Relaxed structures: amorphous SiO2/HfO2 with an oxide layer of 50% Li and 50% Ra

Each slab has the added oxide between SiO2 below and HfO2 above. Learned potentials melted, quenched and relaxed it. DFT then relaxed only its middle, for up to 12 steps.

A slab (Hf24Li4O102Ra4Si24), relaxed in r2SCAN:
158
Lattice="10.5 0 0 0 10.5 0 0 0 29" pbc="T T F"
O 8.038 7.598 5.374
O 9.515 9.741 5.396
O 1.297 8.131 5.459
O 1.598 0.231 5.623
O 1.614 5.299 5.576
O 8.597 4.931 5.759
O 2.584 2.646 5.873
O 6.602 9.758 5.853
Si 8.099 9.102 6.003
Si 0.568 9.525 5.957
O 4.185 0.449 6.334
Si 8.619 6.443 6.338
Si 1.216 6.733 6.3
O 0.085 3.268 6.371
Si 1.607 3.85 6.381
Si 2.69 1.112 6.456
O 10.165 6.702 6.739
Si 9.147 3.828 6.835
O 7.977 2.748 7.001
Si 5.559 10.349 6.992
O 2.138 6.81 7.635
O 8.351 9.051 7.615
O 0.426 9.484 7.583
O 6.371 1.012 7.739
O 7.773 6.522 7.71
O 2.039 4.202 7.899
O 2.243 1.185 8.025
O 9.152 0.88 8.201
Si 7.746 1.691 8.196
O 5.19 9.317 8.224
O 9.245 4.48 8.343
Si 9.56 9.828 8.371
Si 2.451 5.575 8.648
Si 8.066 5.465 8.891
O 4.051 5.562 8.893
O 6.657 4.666 8.97
Si 2.39 1.347 9.632
Si 4.548 9.793 9.634
O 4.019 0.886 9.82
O 7.429 2.044 9.755
Si 5.409 5.372 9.784
O 3.254 8.878 9.889
O 9.559 9.313 9.906
O 1.602 5.509 10.002
O 5.865 6.908 10.134
O 1.961 2.818 10.193
O 8.674 5.964 10.285
O 1.537 0.23 10.444
O 5.599 9.473 10.828
Li 4.665 2.625 10.972
Si 1.437 4.201 10.96
O 5.221 4.514 11.123
Si 2.283 9.409 11.092
Si 6.14 7.983 11.3
Si 7.491 1.702 11.356
O 10.371 4.174 11.423
O 1.358 8.136 11.365
Si 8.837 9.351 11.363
O 7.712 8.212 11.518
O 8.201 0.288 11.572
Si 9.247 5.385 11.689
O 6.011 1.76 12.111
O 8.206 2.845 12.172
O 2.446 4.547 12.183
O 3.487 2.188 12.394
Li 4.212 5.69 12.397
O 10.2 6.452 12.448
O 3.088 9.823 12.41
O 5.386 7.417 12.632
O 9.847 9.076 12.617
O 8.01 5.259 12.712
Si 0.441 7.847 12.652
Hf 6.607 3.848 13.042
Hf 4.46 0.548 13.184
Si 3.162 3.495 13.301
O 4.576 4.248 13.661
O 5.819 9.669 13.905
O 1.216 7.782 14.029
Si 5.58 8.087 14.196
O 2.084 3.282 14.43
O 7.086 3.504 14.834
O 3.974 1.073 14.918
O 6.834 7.453 14.935
Ra 10.207 4.1 14.956
O 4.172 7.721 14.956
Li 2.221 1.726 15.403
Hf 2.303 7.57 15.685
Ra 8.892 9.043 15.716
O 1.415 5.899 16.243
O 0.608 2.098 16.543
O 1.182 8.974 16.466
Ra 6.029 1.727 16.57
Ra 6.604 5.617 16.808
Li 9.308 1.94 17.24
O 8.128 0.452 17.503
O 8.234 3.583 17.597
O 8.36 7.354 17.594
O 2.919 7.421 17.877
O 2.817 3.863 17.997
O 2.352 0.409 18.253
Hf 1.322 2.312 18.336
Hf 1.599 5.618 18.25
Hf 1.361 9.016 18.446
O 0.29 4.213 18.727
O 0.438 7.123 18.921
O 4.912 2.083 19.036
O 10.084 9.494 19.042
O 10.072 1.827 19.147
O 5.051 5.635 19.128
O 4.93 9.223 19.128
Hf 8.595 0.358 19.416
Hf 8.89 3.721 19.409
Hf 8.964 7.498 19.405
Hf 3.891 0.396 19.58
Hf 4.044 3.869 19.585
Hf 4.116 7.43 19.564
O 8.174 5.616 19.919
O 2.673 5.649 20.024
O 7.771 9.072 20.05
O 7.716 2.135 20.062
O 2.595 2.22 20.091
O 2.6 9.02 20.076
O 3.812 0.372 21.671
O 9.062 0.372 21.675
O 3.809 3.872 21.673
O 9.062 3.871 21.677
O 3.812 7.372 21.67
O 9.064 7.37 21.675
O 1.283 0.372 21.863
O 6.534 0.372 21.867
O 1.282 3.873 21.868
O 6.532 3.87 21.867
O 1.283 7.372 21.867
O 6.536 7.371 21.866
Hf 2.398 2.123 22.154
Hf 7.649 2.122 22.16
Hf 2.397 5.623 22.154
Hf 7.649 5.62 22.158
Hf 2.399 9.122 22.152
Hf 7.65 9.121 22.157
Hf 5.062 0.37 23.257
Hf 10.315 0.37 23.258
Hf 5.061 3.869 23.258
Hf 10.312 3.871 23.261
Hf 5.062 7.37 23.254
Hf 10.313 7.371 23.26
O 3.767 2.123 23.629
O 9.018 2.123 23.634
O 3.766 5.626 23.628
O 9.017 5.623 23.633
O 3.768 9.125 23.627
O 9.018 9.124 23.632
O 0.96 2.12 23.681
O 6.209 2.121 23.684
O 0.959 5.622 23.682
O 6.207 5.619 23.68
O 0.961 9.122 23.68
O 6.209 9.12 23.68

A slab (Hf24Li4O102Ra4Si24), relaxed in r2SCAN:
158
Lattice="10.5 0 0 0 10.5 0 0 0 29" pbc="T T F"
O 3.55 8.438 5.316
O 6.117 7.909 5.378
O 8.722 7.001 5.549
O 0.806 8.001 5.51
O 2.307 5.9 5.757
Si 2.321 7.546 5.938
O 5.354 0.035 5.975
O 6.654 5.325 6.018
Si 4.986 8.916 6.003
Si 7.18 6.887 6.108
O 6.625 2.439 6.38
Si 10.06 7.42 6.414
O 7.717 10.283 6.844
Si 6.469 0.862 6.9
O 0.992 3.598 6.951
Si 6.401 3.985 6.961
Si 1.484 5.181 7.006
O 0.138 6.085 7.175
O 4.889 4.062 7.53
O 9.618 8.591 7.466
O 7.299 7.582 7.594
O 2.421 7.739 7.553
O 4.834 8.659 7.609
Si 8.091 9.01 7.831
O 7.447 4.266 8.16
O 2.571 5.163 8.231
Si 1.266 2.675 8.286
O 0.709 1.144 8.398
Si 3.432 8.661 8.403
O 2.777 10.134 8.396
O 6.251 1.048 8.525
O 2.889 2.609 8.477
Si 3.678 4.028 8.597
O 0.014 3.524 9.191
Si 8.68 3.673 9.201
Si 1.455 0.022 9.32
O 8.412 2.099 9.441
O 8.322 9.17 9.404
O 9.818 6.873 9.605
O 0.498 9.303 9.681
O 3.634 8.13 9.899
Si 6.96 1.458 9.969
Li 0.416 5.582 10.042
Si 9.683 8.365 9.988
O 4.07 4.291 10.115
O 8.568 4.563 10.52
Li 6.858 8.976 10.537
O 1.684 0.777 10.784
O 6.288 2.688 10.806
O 7.09 0.233 10.91
Li 0.064 2.295 11.033
Si 4.173 8.444 11.42
O 9.351 8.443 11.615
Si 3.814 3.874 11.663
O 5.698 8.229 11.676
O 3.755 10.017 11.737
O 3.394 2.313 11.754
O 0.864 6.656 11.861
Si 2.837 0.815 12
Si 8.912 4.397 12.128
O 2.619 4.812 12.226
O 10.2 3.498 12.353
O 3.335 7.419 12.391
Si 6.266 2.99 12.457
O 5.115 4.179 12.535
Si 9.942 7.214 12.497
O 8.987 5.937 12.69
Si 2.222 6.298 12.68
O 7.644 3.751 12.885
O 5.938 1.8 13.397
Ra 7.025 10.021 13.373
O 2.268 0.734 13.526
O 10.27 7.86 13.936
O 1.896 6.367 14.279
O 2.159 8.874 14.685
O 9.175 0.27 14.794
Si 1.073 7.692 14.879
Si 2.594 10.434 14.973
Ra 10.457 2.401 15.19
O 4.178 10.337 15.31
Ra 4.811 7.54 15.494
O 7.326 8.524 15.719
O 1.719 0.608 16.124
O 0.603 7.512 16.376
Hf 8.342 10.188 16.434
O 6.899 1.039 16.586
Li 9.031 7.329 16.741
Hf 5.104 0.492 17.078
Ra 6.655 3.844 17.314
O 4.393 2.277 17.381
O 9.779 0.603 17.646
O 5.361 6.2 17.71
O 9.912 3.454 17.77
O 5.439 9.057 17.778
O 2.669 5.73 17.925
O 8.063 6.079 17.857
O 2.831 9.281 17.873
O 8.39 8.848 18.007
Hf 1.632 7.526 18.235
Hf 1.335 0.356 18.31
O 1.954 2.356 18.325
Hf 6.746 7.58 18.418
Hf 1.187 4.251 18.611
O 0.25 6.171 18.763
O 0.493 8.996 18.919
O 5.023 0.612 19.175
Hf 3.822 2.358 19.376
O 5.075 3.978 19.395
Hf 4.169 5.755 19.443
Hf 9.341 2.334 19.539
Hf 4.124 9.277 19.544
Hf 9.034 5.603 19.588
Hf 9.249 9.671 19.631
O 0.094 0.796 19.949
O 7.915 3.934 19.891
O 2.744 7.545 19.945
O 5.318 7.55 19.891
O 2.685 0.424 19.954
O 7.987 0.713 19.951
O 2.676 4.164 20.022
O 10.487 3.985 20.15
O 8.096 7.495 20.057
O 3.855 2.318 21.661
O 9.104 2.315 21.66
O 3.855 5.807 21.66
O 9.104 5.812 21.659
O 3.858 9.308 21.655
O 9.11 9.31 21.659
O 6.581 9.309 21.848
O 1.325 2.311 21.851
O 6.575 2.312 21.854
O 1.326 5.809 21.851
O 6.576 5.81 21.856
O 1.33 9.311 21.858
Hf 2.442 0.562 22.14
Hf 7.693 0.562 22.136
Hf 2.445 4.061 22.142
Hf 7.694 4.061 22.142
Hf 2.445 7.559 22.138
Hf 7.696 7.56 22.142
Hf 5.107 2.31 23.247
Hf 10.356 2.311 23.245
Hf 5.107 5.809 23.248
Hf 10.358 5.81 23.245
Hf 5.11 9.308 23.24
Hf 10.357 9.309 23.247
O 3.81 0.563 23.611
O 9.058 0.564 23.613
O 3.811 4.068 23.621
O 9.062 4.068 23.618
O 3.814 7.561 23.61
O 9.064 7.562 23.617
O 1.001 0.562 23.669
O 6.252 0.557 23.661
O 1.005 4.058 23.668
O 6.255 4.057 23.672
O 1.007 7.558 23.668
O 6.257 7.562 23.668

A slab (Hf24Li4O102Ra4Si24), relaxed in r2SCAN:
158
Lattice="10.5 0 0 0 10.5 0 0 0 29" pbc="T T F"
O 10.174 3.996 5.41
O 0.719 6.55 5.478
O 10.313 9.225 5.571
O 7.575 3.194 5.712
O 9.475 1.37 5.802
O 2.319 4.42 5.789
O 6.128 1.006 5.888
Si 0.816 5 6.043
Si 9.132 2.937 6.119
O 4.923 3.544 6.063
Si 0.765 8.012 6.182
O 2.261 8.677 6.242
O 4.152 6.164 6.331
Si 6.217 2.586 6.389
Si 10.264 0.127 6.455
O 5.412 8.695 6.465
O 3.888 0.28 6.642
Si 3.755 4.588 6.562
O 1.303 0.606 6.671
Si 5.433 10.312 6.783
Si 2.505 10.096 7.044
Si 4.936 7.294 7.208
O 0.504 5.069 7.641
O 9.269 3.171 7.723
O 6.242 6.45 7.655
O 0.287 7.834 7.726
O 9.679 10.195 7.918
O 6.409 2.52 8.015
O 3.454 4.271 8.125
O 8.171 8.088 8.076
O 6.099 10.469 8.265
Si 9.75 4.507 8.508
O 4.032 7.667 8.512
Si 9.619 8.668 8.476
O 8.523 5.543 8.634
Si 7.463 6.754 8.648
O 2.544 9.824 8.636
Si 6.594 1.3 9.076
Si 3.252 8.681 9.542
Si 3.369 4.05 9.71
O 8.061 1.406 9.793
O 2.624 2.578 10.035
O 10.221 4.382 10.05
O 9.841 8.591 10.042
O 2.253 5.141 10.199
O 6.944 6.917 10.168
O 5.585 1.194 10.348
O 2.177 7.865 10.447
O 0.142 1.598 10.49
O 4.716 4.295 10.462
O 4.112 9.467 10.645
Si 0.93 4.832 11.032
Si 9.123 1.413 11.05
Si 1.529 2.143 11.148
O 6.555 9.302 11.169
Si 5.307 10.347 11.301
Si 6.906 7.759 11.549
Si 9.544 8.943 11.574
O 9.09 10.456 11.795
O 0.717 6.175 11.915
Si 1.534 7.582 11.887
O 1.167 3.532 11.994
O 8.453 7.904 12.144
O 2.102 1.08 12.216
O 8.717 2.473 12.197
Ra 5.892 3.174 12.245
O 0.443 8.692 12.343
O 5.148 0.454 12.747
O 6.15 7.093 12.774
Li 4.453 6.451 12.984
O 2.692 7.617 13.071
Si 1.818 0.988 13.833
Li 7.686 7.895 13.991
O 0.259 1.375 14.099
O 7.679 4.22 14.142
Hf 9.259 2.836 14.207
O 4.696 5.027 14.217
O 1.792 9.874 14.256
Li 10.206 10.011 14.343
Si 2.648 8.508 14.469
O 2.896 1.799 14.673
O 10.419 4.17 14.93
O 8.911 8.925 14.981
Hf 6.4 5.317 15.089
O 4.096 8.911 15.095
Ra 5.358 0.834 15.302
O 8.216 1.597 15.475
Ra 2.488 4.201 15.567
O 7.142 7.063 15.699
O 2.094 7.616 15.714
Li 9.634 5.522 15.815
O 6.369 4.183 16.687
Hf 8.39 8.312 16.678
Hf 3.518 8.413 17.048
Hf 8.59 1.05 17.316
O 9.493 6.65 17.354
O 7.236 9.886 17.392
O 9.651 2.736 17.512
O 9.884 9.945 17.479
O 4.339 2.714 17.596
O 4.332 6.686 17.602
O 4.596 10.005 17.567
O 2.029 8.862 18.301
Hf 6.08 3.401 18.413
O 6.998 1.619 18.472
O 1.823 3.758 18.526
O 7.227 7.624 18.716
Hf 5.879 10.095 18.977
O 1.686 1.203 19.069
Hf 0.128 2.843 19.125
O 7.148 5.076 19.108
Ra 1.752 6.293 19.079
Hf 5.587 6.488 19.14
Hf 0.51 9.88 19.097
Hf 3.222 2.45 19.17
Hf 8.744 6.355 19.166
O 4.655 4.56 19.622
O 9.779 1.045 19.682
O 9.97 4.726 19.705
O 10.053 8.077 19.713
O 4.917 8.305 19.726
O 4.749 1.142 19.751
O 3.221 2.905 21.34
O 8.472 2.907 21.344
O 3.213 6.391 21.343
O 8.463 6.391 21.345
O 3.22 9.895 21.342
O 8.472 9.895 21.343
O 0.496 2.897 21.535
O 5.747 2.9 21.537
O 0.489 6.394 21.539
O 5.739 6.399 21.544
O 0.496 9.892 21.531
O 5.742 9.896 21.538
Hf 4.631 1.15 21.826
Hf 9.882 1.144 21.825
Hf 4.625 4.648 21.829
Hf 9.872 4.644 21.83
Hf 4.626 8.147 21.83
Hf 9.877 8.143 21.827
Hf 1.963 2.896 22.922
Hf 7.214 2.899 22.927
Hf 1.958 6.392 22.926
Hf 7.209 6.397 22.93
Hf 1.962 9.892 22.922
Hf 7.212 9.896 22.924
O 0.815 1.142 23.349
O 3.254 1.148 23.291
O 8.505 1.149 23.291
O 3.249 4.646 23.3
O 8.499 4.648 23.305
O 3.25 8.145 23.297
O 8.502 8.145 23.295
O 6.065 1.148 23.352
O 0.808 4.643 23.356
O 6.058 4.648 23.359
O 0.811 8.145 23.355
O 6.061 8.151 23.36

A slab (Hf24Li4O102Ra4Si24), relaxed in r2SCAN:
158
Lattice="10.5 0 0 0 10.5 0 0 0 29" pbc="T T F"
O 3.506 0.895 5.285
O 6.03 0.002 5.412
O 0.724 1.404 5.435
O 8.492 1.073 5.513
O 3.828 8.836 5.724
Si 4.524 10.298 5.948
Si 2.151 1.126 6.168
Si 9.848 1.529 6.292
O 7.426 4.479 6.341
O 1.508 7.546 6.285
Si 7.138 0.727 6.358
O 4.62 3.964 6.397
O 1.972 4.996 6.494
O 9.909 5.659 6.575
O 9.697 3.078 6.699
Si 2.565 8.672 6.768
O 6.497 2.115 6.928
O 1.912 10.171 6.89
Si 6.124 3.7 7
Si 8.919 4.444 7.047
Si 0.924 6.165 6.959
O 2.488 2.455 7.064
Si 3.104 3.962 7.064
O 7.571 10.186 7.541
O 4.598 0.019 7.586
O 9.974 0.565 7.605
O 3.237 8.404 8.243
Si 8.942 10.105 8.424
O 6.092 4.233 8.543
O 3.309 4.565 8.529
O 0.801 6.593 8.528
O 8.658 4.427 8.666
O 9.435 8.549 8.658
Si 4.135 9.627 8.871
Si 7.369 3.874 9.485
Si 10.35 7.444 9.511
Li 10.064 2.037 9.597
O 5.486 9.113 9.605
O 7.237 2.234 9.74
O 9.032 0.286 9.905
O 3.234 10.358 10.015
Si 3.253 4.61 10.17
O 3.551 3.044 10.497
O 10.31 3.465 10.531
O 9.804 6.241 10.455
O 0.644 8.461 10.482
O 1.809 5.183 10.646
Si 0.216 4.908 10.971
O 4.379 5.479 10.97
O 7.343 4.138 11.103
Si 5.859 8.873 11.176
Si 7.043 2.518 11.378
Si 8.549 0.061 11.455
O 5.967 7.333 11.502
O 7.301 9.563 11.48
Si 3.287 10.289 11.654
O 5.601 2.286 12.019
Si 3.98 2.64 12.017
Si 0.558 8.882 12.027
O 8.119 1.498 12.084
O 4.68 9.568 12.053
O 3.219 1.231 12.315
Si 5.016 6.241 12.296
O 2.019 9.505 12.316
O 9.819 9.938 12.271
O 0.118 5.055 12.619
O 3.477 3.727 13.022
O 0.436 7.635 13.043
O 6.139 5.448 13.233
Li 1.606 3.65 13.323
O 3.973 6.906 13.318
O 8.588 6.708 13.446
Si 10.137 6.262 13.607
Li 2.315 7.531 13.559
Si 7.15 6.349 14.219
O 6.345 7.742 14.458
O 1.307 2.894 14.924
O 0.193 5.908 15.069
O 2.455 8.318 15.18
Hf 4.398 8.281 15.265
Ra 4.618 4.068 15.398
Ra 8.152 9.617 15.352
O 4.631 10.195 15.382
O 7.614 5.559 15.527
O 6.143 2.133 15.965
Li 1.089 7.382 16.02
Ra 1.808 0.525 16.117
Hf 0.798 4.078 16.34
O 9.994 8.163 16.824
Hf 5.255 0.79 16.987
O 7.203 7.735 17.033
Hf 8.789 6.47 17.152
O 4.438 7.958 17.201
O 9.6 4.61 17.293
O 2.249 4.998 17.298
O 6.97 10.34 17.354
O 3.804 2.363 17.587
O 5.253 5.165 17.661
O 0.589 2.7 17.81
O 3.538 10.367 18.133
O 0.184 10.459 18.107
Ra 7.201 3.29 18.349
Hf 6.026 6.871 18.381
O 7.71 5.923 18.741
O 10.387 6.599 18.744
Hf 10.462 8.63 18.85
Hf 3.639 4.774 18.922
Hf 3.663 8.616 19.052
O 5.618 0.946 19.209
Hf 0.154 4.714 19.247
O 4.045 6.62 19.319
Hf 7.229 10.202 19.344
O 8.578 1.057 19.445
Hf 0.04 1.535 19.383
Hf 3.713 1.624 19.482
O 1.793 8.556 19.722
O 5.609 8.653 19.688
O 8.724 8.78 19.749
O 4.867 3.422 19.799
O 9.328 3.435 19.83
O 1.92 3.942 19.8
O 1.875 1.222 19.984
O 0.112 4.903 21.441
O 3.597 4.904 21.441
O 7.102 4.902 21.437
O 0.111 10.154 21.445
O 3.606 10.152 21.449
O 7.11 10.153 21.45
O 0.112 2.377 21.643
O 3.609 2.376 21.642
O 7.114 2.377 21.639
O 0.105 7.628 21.636
O 3.605 7.627 21.642
O 7.107 7.627 21.633
Hf 1.86 3.494 21.929
Hf 5.359 3.493 21.923
Hf 8.863 3.491 21.926
Hf 1.855 8.745 21.93
Hf 5.357 8.744 21.933
Hf 8.857 8.745 21.929
Hf 0.111 0.905 23.033
Hf 3.611 0.907 23.032
Hf 7.112 0.91 23.032
Hf 0.105 6.158 23.026
Hf 3.603 6.155 23.026
Hf 7.104 6.157 23.022
O 1.856 4.864 23.403
O 5.353 4.864 23.392
O 8.856 4.866 23.393
O 1.858 10.113 23.404
O 5.36 10.114 23.406
O 8.865 10.114 23.402
O 1.862 2.056 23.459
O 5.363 2.057 23.452
O 8.861 2.057 23.459
O 1.852 7.307 23.456
O 5.357 7.304 23.454
O 8.853 7.306 23.453

A slab (Hf24Li4O102Ra4Si24), relaxed in r2SCAN:
158
Lattice="10.5 0 0 0 10.5 0 0 0 29" pbc="T T F"
O 4.682 3.587 5.399
O 3.889 1.062 5.483
O 7.399 4.626 5.511
O 5.248 6.187 5.476
O 4.439 8.883 5.573
O 2.062 2.992 5.835
O 0.279 1.008 5.915
Si 5.783 4.693 5.894
Si 3.622 2.554 6.122
O 9.86 3.636 6.087
O 9.553 6.292 6.245
O 8.658 9.953 6.171
Si 5.192 7.603 6.271
Si 4.602 10.347 6.28
O 6.201 0.14 6.448
Si 0.587 2.57 6.407
Si 8.778 4.847 6.411
O 6.732 8.081 6.548
O 0.325 8.695 6.682
Si 10.162 10.208 6.713
Si 7.301 9.563 6.95
Si 10.303 7.266 7.336
O 5.727 4.439 7.486
O 4.367 7.405 7.641
O 3.867 2.398 7.741
O 4.069 10.345 7.825
O 0.714 2.523 8.023
O 8.222 4.952 7.958
O 1.017 6.368 7.952
O 10.142 0.188 8.267
Si 6.739 4.906 8.644
O 9.318 7.638 8.58
O 7.586 9.566 8.553
Si 4.22 1.172 8.767
Si 10.347 1.604 9.034
Si 4.479 6.776 9.114
O 8.881 2.261 9.182
O 5.944 6.123 9.3
O 3.235 5.795 9.36
Si 1.61 5.938 9.402
Si 8.427 8.615 9.553
O 5.489 1.444 9.735
O 2.97 0.94 9.763
O 6.996 3.934 9.917
O 1.034 4.575 10.08
O 4.604 8.076 10.107
Si 8.18 2.971 10.438
O 1.248 7.173 10.38
O 0.572 1.572 10.462
O 7.295 7.947 10.548
O 9.301 9.425 10.613
Si 1.942 0.769 10.994
Si 5.838 8.477 11.082
O 1.292 9.77 11.155
Si 5.97 1.195 11.289
O 9.29 3.797 11.309
O 7.494 1.82 11.366
O 5.952 10.062 11.458
Si 0.401 4.207 11.566
Si 10.328 9.597 11.848
Si 1.171 7.051 11.987
O 0.276 5.715 12.271
O 2.575 1.066 12.38
O 5.173 1.905 12.486
O 5.471 7.75 12.484
O 2.676 7.066 12.557
O 0.097 8.119 12.613
O 1.079 3.345 12.672
Li 8.974 6.152 12.682
O 9.829 0.031 13.022
Li 2.747 2.586 13.278
Si 4.121 7.315 13.343
O 8.029 5.253 13.908
Ra 8.885 2.657 14.015
O 4.548 5.897 13.991
Li 5.035 9.905 13.96
Si 5.354 1.908 14.202
O 6.441 0.71 14.44
O 3.905 8.499 14.395
O 6.021 3.349 14.579
Ra 1.671 10.229 14.567
O 3.882 1.604 14.86
Hf 6.278 5.33 14.865
Ra 8.232 9.215 14.903
O 0.354 1.993 15.477
O 6.662 7.29 15.702
Li 1.389 3.723 15.784
Ra 3.657 6.9 16.588
O 5.989 5.226 16.936
O 1.513 5.398 17.034
O 1.477 8.254 16.985
O 8.865 0.269 17.149
O 8.776 2.784 17.174
O 2.11 2.867 17.221
O 9.039 8.053 17.17
O 5.486 0.207 17.253
O 1.987 0.377 17.258
O 5.473 2.719 17.268
O 9.022 5.532 17.27
Hf 0.163 1.671 17.412
Hf 7.398 6.757 17.499
Hf 3.729 1.658 17.576
Hf 7.153 1.618 17.686
Hf 0.172 6.853 17.683
O 6.992 8.36 18.648
O 3.723 8.454 18.608
Hf 5.441 4.22 18.747
Hf 2.011 4.268 18.735
Hf 1.895 9.432 18.683
Hf 8.973 9.48 18.745
Hf 8.94 4.15 18.777
O 0.198 3.106 18.863
Hf 5.346 9.541 18.852
O 0.129 0.318 19.128
O 3.746 3.032 19.063
O 7.182 3.053 19.117
O 3.733 5.524 19.072
O 3.699 0.413 19.238
O 7.18 5.609 19.225
O 0.17 8.29 19.157
O 7.249 0.345 19.259
O 0.222 5.592 19.285
O 1.941 4.451 20.889
O 5.44 4.451 20.888
O 8.935 4.453 20.891
O 1.951 9.702 20.885
O 5.452 9.701 20.89
O 8.946 9.703 20.886
O 1.943 1.731 21.079
O 5.445 1.729 21.086
O 8.944 1.733 21.082
O 1.945 6.98 21.083
O 5.447 6.98 21.085
O 8.946 6.981 21.084
Hf 0.194 0.618 21.364
Hf 3.694 0.617 21.369
Hf 7.195 0.617 21.372
Hf 0.194 5.867 21.371
Hf 3.695 5.867 21.369
Hf 7.194 5.866 21.373
Hf 1.941 3.202 22.472
Hf 5.441 3.204 22.474
Hf 8.941 3.203 22.476
Hf 1.948 8.455 22.471
Hf 5.449 8.454 22.475
Hf 8.948 8.454 22.472
O 0.186 4.498 22.845
O 3.69 4.502 22.846
O 7.184 4.499 22.849
O 0.197 9.75 22.838
O 3.699 9.753 22.846
O 7.2 9.75 22.848
O 0.193 2.055 22.896
O 3.689 2.059 22.894
O 7.193 2.056 22.9
O 0.198 7.308 22.899
O 3.696 7.31 22.894
O 7.198 7.306 22.9

A slab (Hf24Li4O102Ra4Si24), relaxed in r2SCAN:
158
Lattice="10.5 0 0 0 10.5 0 0 0 29" pbc="T T F"
O 6.951 3.549 5.323
O 6.337 0.711 5.393
O 8.089 6.135 5.649
O 4.456 2.57 5.694
O 9.718 8.455 5.706
Si 6.037 2.273 5.835
O 7.079 8.586 5.875
O 1.895 8.942 5.857
O 0.237 0.528 6
Si 8.378 7.651 6.241
O 2.039 2.406 6.33
Si 7.242 4.876 6.296
Si 0.393 9.435 6.299
Si 6.135 9.835 6.314
O 3.613 6.975 6.385
O 4.548 9.423 6.365
O 5.799 5.492 6.689
Si 3.227 8.515 6.712
O 9.952 2.892 6.821
Si 0.662 1.818 6.906
Si 3.451 2.865 6.949
O 3.433 4.455 7.232
Si 4.321 5.8 7.255
O 6.229 2.314 7.432
O 8.01 4.345 7.64
O 8.595 7.397 7.828
O 6.647 10.227 7.812
O 0.296 9.447 7.912
Si 8.977 3.139 8.104
O 2.76 8.645 8.286
Si 6.831 1.205 8.433
O 3.767 2.085 8.367
O 0.946 1.65 8.517
O 8.358 1.677 8.535
O 4.397 6.359 8.752
Si 1.286 8.733 8.974
O 0.512 7.299 9.15
O 9.718 3.653 9.388
Si 8.211 7.123 9.358
O 6.809 6.323 9.567
O 5.852 1.29 9.737
Si 1.504 1.037 9.935
Si 4.345 1.985 9.902
Si 5.314 6.844 9.98
O 8.152 8.614 10.009
O 5.564 8.465 10.222
O 1.221 9.886 10.163
O 3.092 0.924 10.334
O 9.192 6.225 10.335
Si 0.316 6.365 10.513
O 0.957 4.87 10.668
Si 10.41 3.558 10.82
O 4.295 3.161 10.924
O 0.793 2.141 10.957
Si 6.938 8.769 11.069
O 4.647 6.328 11.358
Li 3.093 9.964 11.689
O 0.707 7.144 11.88
O 7.084 10.105 11.941
O 9.436 3.823 12.031
Li 8.432 5.524 12.021
O 7.173 7.481 12.079
O 4.023 8.664 12.618
Si 4.215 7.103 12.749
Ra 2.603 3.241 13.036
O 2.424 0.434 13.144
O 2.842 6.346 13.227
Si 1.253 6.726 13.404
O 9.422 9.945 13.417
Si 7.835 10.208 13.413
Si 6.945 7.311 13.702
O 5.394 6.824 13.884
O 0.524 5.475 14.074
Hf 0.832 10.492 14.108
O 7.315 0.97 14.231
O 8.037 6.282 14.22
O 0.915 8.062 14.329
O 7.146 8.861 14.255
O 0.362 1.742 14.558
Ra 8.97 3.415 14.555
Ra 4.596 10.197 14.725
Li 9.584 7.194 14.845
Li 1.538 5.089 15.65
O 2.684 3.525 15.689
O 1.756 9.779 15.871
O 2.268 6.899 16.117
Si 1.236 8.215 16.146
O 10.146 8.014 16.599
Ra 8.233 10.281 16.628
O 4.399 9.311 17.279
O 9.311 2.033 17.481
Hf 2.429 3.087 17.504
O 6.884 8.156 17.476
O 6.619 1.718 17.601
O 1.208 4.882 17.57
O 9.053 4.854 17.568
O 1.353 1.33 17.663
O 6.563 4.961 17.686
O 3.863 1.663 17.936
O 1.731 8.418 17.884
Hf 2.582 6.371 18.043
Hf 7.868 6.549 17.974
Hf 2.763 10.33 18.079
Hf 7.857 3.23 18.154
O 3.656 4.552 18.356
Hf 5.433 8.647 18.923
O 9.518 10.106 18.938
O 4.273 6.927 18.983
Hf 10.436 1.474 19.108
Hf 5.445 1.297 19.164
Hf 10.439 4.864 19.174
Hf 5.32 5.119 19.236
O 9.407 6.84 19.213
Hf 0.116 8.522 19.191
O 1.273 3.203 19.564
O 1.388 6.559 19.643
O 6.71 6.678 19.643
O 4.11 10.178 19.57
O 6.653 10.206 19.584
O 6.315 3.231 19.666
O 9.165 3.24 19.68
O 1.414 10.213 19.688
O 0.185 1.46 21.294
O 5.433 1.46 21.301
O 0.185 4.961 21.296
O 5.434 4.96 21.302
O 0.185 8.459 21.297
O 5.435 8.459 21.301
O 2.712 1.455 21.497
O 7.96 1.455 21.497
O 2.712 4.955 21.495
O 7.961 4.956 21.496
O 2.713 8.455 21.493
O 7.962 8.454 21.497
Hf 1.599 3.205 21.779
Hf 6.848 3.205 21.785
Hf 1.599 6.705 21.779
Hf 6.848 6.705 21.785
Hf 1.6 10.205 21.78
Hf 6.849 10.204 21.786
Hf 4.185 1.454 22.886
Hf 9.437 1.454 22.88
Hf 4.184 4.954 22.885
Hf 9.436 4.955 22.881
Hf 4.184 8.454 22.884
Hf 9.437 8.453 22.883
O 0.232 3.206 23.252
O 3.039 3.206 23.307
O 5.481 3.207 23.259
O 8.292 3.205 23.307
O 0.232 6.708 23.254
O 3.039 6.705 23.306
O 5.48 6.708 23.259
O 8.291 6.704 23.31
O 0.232 10.209 23.253
O 3.04 10.205 23.308
O 5.48 10.207 23.258
O 8.292 10.204 23.309
